Relaxed structures: Fm-3m CaO(100) on P4/nmm SnO(001)

5 cells of CaO(100) on 4 of SnO(001), with [031] along [100]; the film is strained by +0.2% and +0.2% in the plane and +0.1% along its normal. The learned potential PET-MAD placed the film on the substrate, for up to three pairs of terminations. DFT then relaxed up to 6 Å on each side of the interface, with the rest of the substrate held and the rest of the film rigid, and the same atoms of each slab alone.

The interface (40 Ca, 80 O and 40 Sn atoms), relaxed in r2SCAN+rVV10:
160
Lattice="7.5945 0 0 0 7.5945 0 0 0 56" pbc="T T F"
Sn 3.792 1.901 7.083
Sn 7.59 1.901 7.083
Sn 3.792 5.698 7.083
Sn 7.59 5.698 7.083
O 3.792 0.004 8.245
O 7.589 0.004 8.245
O 1.893 1.902 8.245
O 5.69 1.902 8.245
O 3.792 3.801 8.245
O 7.589 3.801 8.245
O 1.893 5.699 8.245
O 5.69 5.699 8.245
Sn 1.894 0.003 9.398
Sn 5.692 0.003 9.398
Sn 1.894 3.801 9.398
Sn 5.692 3.801 9.398
Sn 0 1.899 11.989
Sn 3.797 1.899 11.989
Sn 0 5.696 11.989
Sn 3.797 5.696 11.989
O 0 0 13.141
O 3.797 0 13.141
O 1.899 1.899 13.141
O 5.696 1.899 13.141
O 0 3.797 13.141
O 3.797 3.797 13.141
O 1.899 5.696 13.141
O 5.696 5.696 13.141
Sn 1.899 0 14.292
Sn 5.696 0 14.292
Sn 1.899 3.797 14.292
Sn 5.696 3.797 14.292
Sn 0 1.899 16.76
Sn 3.797 1.899 16.76
Sn 0 5.696 16.76
Sn 3.797 5.696 16.76
O 0 0 17.911
O 3.797 0 17.911
O 1.899 1.899 17.911
O 5.696 1.899 17.911
O 0 3.797 17.911
O 3.797 3.797 17.911
O 1.899 5.696 17.911
O 5.696 5.696 17.911
Sn 1.899 0 19.063
Sn 5.696 0 19.063
Sn 1.899 3.797 19.063
Sn 5.696 3.797 19.063
Sn 0 1.899 21.53
Sn 3.797 1.899 21.53
Sn 0 5.696 21.53
Sn 3.797 5.696 21.53
O 0 0 22.682
O 3.797 0 22.682
O 1.899 1.899 22.682
O 5.696 1.899 22.682
O 0 3.797 22.682
O 3.797 3.797 22.682
O 1.899 5.696 22.682
O 5.696 5.696 22.682
Sn 1.899 0 23.834
Sn 5.696 0 23.834
Sn 1.899 3.797 23.834
Sn 5.696 3.797 23.834
Sn 0.004 1.896 26.357
Sn 3.8 1.896 26.378
Sn 0.004 5.693 26.379
Sn 3.801 5.693 26.4
O 0.016 0 27.508
O 3.811 0 27.547
O 1.899 1.909 27.509
O 5.703 1.883 27.508
O 3.789 3.792 27.547
O 7.586 3.791 27.509
O 1.899 5.703 27.548
O 5.702 5.683 27.547
Sn 1.896 0.017 28.686
Sn 5.72 0.003 28.687
Sn 1.882 3.789 28.687
Sn 5.705 3.774 28.686
O 4.568 0.363 32.189
Ca 2.305 1.111 32.155
O 0.028 1.878 32.167
Ca 5.347 2.645 32.155
O 3.084 3.393 32.188
Ca 0.796 4.155 32.155
O 6.109 4.934 32.188
Ca 3.826 5.675 32.178
O 1.545 6.417 32.189
Ca 6.856 7.196 32.155
Ca 4.585 0.363 34.523
O 2.303 1.117 34.51
Ca 0.029 1.878 34.52
O 5.349 2.639 34.51
Ca 3.068 3.393 34.523
O 0.79 4.152 34.51
Ca 6.108 4.917 34.523
O 3.826 5.675 34.512
Ca 1.544 6.434 34.523
O 6.863 7.198 34.51
O 4.586 0.359 36.906
Ca 2.307 1.119 36.906
O 0.029 1.878 36.906
Ca 5.345 2.637 36.906
O 3.067 3.397 36.906
Ca 0.788 4.156 36.906
O 6.105 4.916 36.906
Ca 3.826 5.675 36.906
O 1.548 6.435 36.906
Ca 6.864 7.194 36.906
Ca 4.586 0.359 39.306
O 2.307 1.119 39.306
Ca 0.029 1.878 39.306
O 5.345 2.637 39.306
Ca 3.067 3.397 39.306
O 0.788 4.156 39.306
Ca 6.105 4.916 39.306
O 3.826 5.675 39.306
Ca 1.548 6.435 39.306
O 6.864 7.194 39.306
O 4.586 0.359 41.706
Ca 2.307 1.119 41.706
O 0.029 1.878 41.706
Ca 5.345 2.637 41.706
O 3.067 3.397 41.706
Ca 0.788 4.156 41.706
O 6.105 4.916 41.706
Ca 3.826 5.675 41.706
O 1.548 6.435 41.706
Ca 6.864 7.194 41.706
Ca 4.586 0.359 44.106
O 2.307 1.119 44.106
Ca 0.029 1.878 44.106
O 5.345 2.637 44.106
Ca 3.067 3.397 44.106
O 0.788 4.156 44.106
Ca 6.105 4.916 44.106
O 3.826 5.675 44.106
Ca 1.548 6.435 44.106
O 6.864 7.194 44.106
O 4.585 0.359 46.486
Ca 2.309 1.118 46.495
O 0.028 1.878 46.486
Ca 5.346 2.637 46.495
O 3.066 3.397 46.486
Ca 0.79 4.155 46.495
O 6.104 4.916 46.486
Ca 3.828 5.674 46.495
O 1.547 6.435 46.486
Ca 6.865 7.193 46.495
O 2.307 1.116 48.828
O 5.345 2.635 48.828
O 0.788 4.154 48.828
O 3.826 5.673 48.828
O 6.864 7.192 48.828
Ca 4.587 0.356 48.858
Ca 0.031 1.875 48.858
Ca 3.068 3.394 48.858
Ca 6.106 4.913 48.858
Ca 1.549 6.432 48.858

The strained slab of Fm-3m CaO(100) alone (40 Ca and 40 O atoms), relaxed in r2SCAN+rVV10:
80
Lattice="7.5945 0 0 0 7.5945 0 0 0 30.24" pbc="T T F"
O 4.587 0.359 6.799
Ca 2.31 1.118 6.778
O 0.031 1.878 6.799
Ca 5.347 2.637 6.778
O 3.068 3.397 6.799
Ca 0.791 4.156 6.778
O 6.106 4.915 6.799
Ca 3.828 5.675 6.778
O 1.55 6.434 6.799
Ca 6.866 7.194 6.778
Ca 4.588 0.359 9.135
O 2.309 1.119 9.125
Ca 0.031 1.878 9.135
O 5.347 2.637 9.125
Ca 3.069 3.397 9.135
O 0.79 4.156 9.125
Ca 6.106 4.916 9.135
O 3.828 5.675 9.125
Ca 1.55 6.435 9.135
O 6.866 7.194 9.125
O 4.588 0.36 11.52
Ca 2.309 1.119 11.52
O 0.031 1.879 11.52
Ca 5.347 2.638 11.52
O 3.069 3.398 11.52
Ca 0.79 4.157 11.52
O 6.106 4.916 11.52
Ca 3.828 5.676 11.52
O 1.55 6.435 11.52
Ca 6.866 7.195 11.52
Ca 4.588 0.36 13.92
O 2.309 1.119 13.92
Ca 0.031 1.879 13.92
O 5.347 2.638 13.92
Ca 3.069 3.398 13.92
O 0.79 4.157 13.92
Ca 6.106 4.916 13.92
O 3.828 5.676 13.92
Ca 1.55 6.435 13.92
O 6.866 7.195 13.92
O 4.588 0.36 16.321
Ca 2.309 1.119 16.321
O 0.031 1.879 16.321
Ca 5.347 2.638 16.321
O 3.069 3.398 16.321
Ca 0.79 4.157 16.321
O 6.106 4.916 16.321
Ca 3.828 5.676 16.321
O 1.55 6.435 16.321
Ca 6.866 7.195 16.321
Ca 4.588 0.36 18.721
O 2.309 1.119 18.721
Ca 0.031 1.879 18.721
O 5.347 2.638 18.721
Ca 3.069 3.398 18.721
O 0.79 4.157 18.721
Ca 6.106 4.916 18.721
O 3.828 5.676 18.721
Ca 1.55 6.435 18.721
O 6.866 7.195 18.721
O 4.587 0.359 21.1
Ca 2.311 1.118 21.109
O 0.03 1.878 21.1
Ca 5.348 2.637 21.109
O 3.068 3.397 21.1
Ca 0.792 4.156 21.109
O 6.105 4.916 21.1
Ca 3.83 5.675 21.109
O 1.549 6.435 21.1
Ca 6.867 7.194 21.109
O 2.309 1.117 23.442
O 5.346 2.635 23.442
O 0.79 4.154 23.442
O 3.828 5.673 23.442
O 6.865 7.192 23.442
Ca 4.589 0.357 23.472
Ca 0.032 1.876 23.472
Ca 3.07 3.395 23.472
Ca 6.108 4.914 23.472
Ca 1.551 6.433 23.472
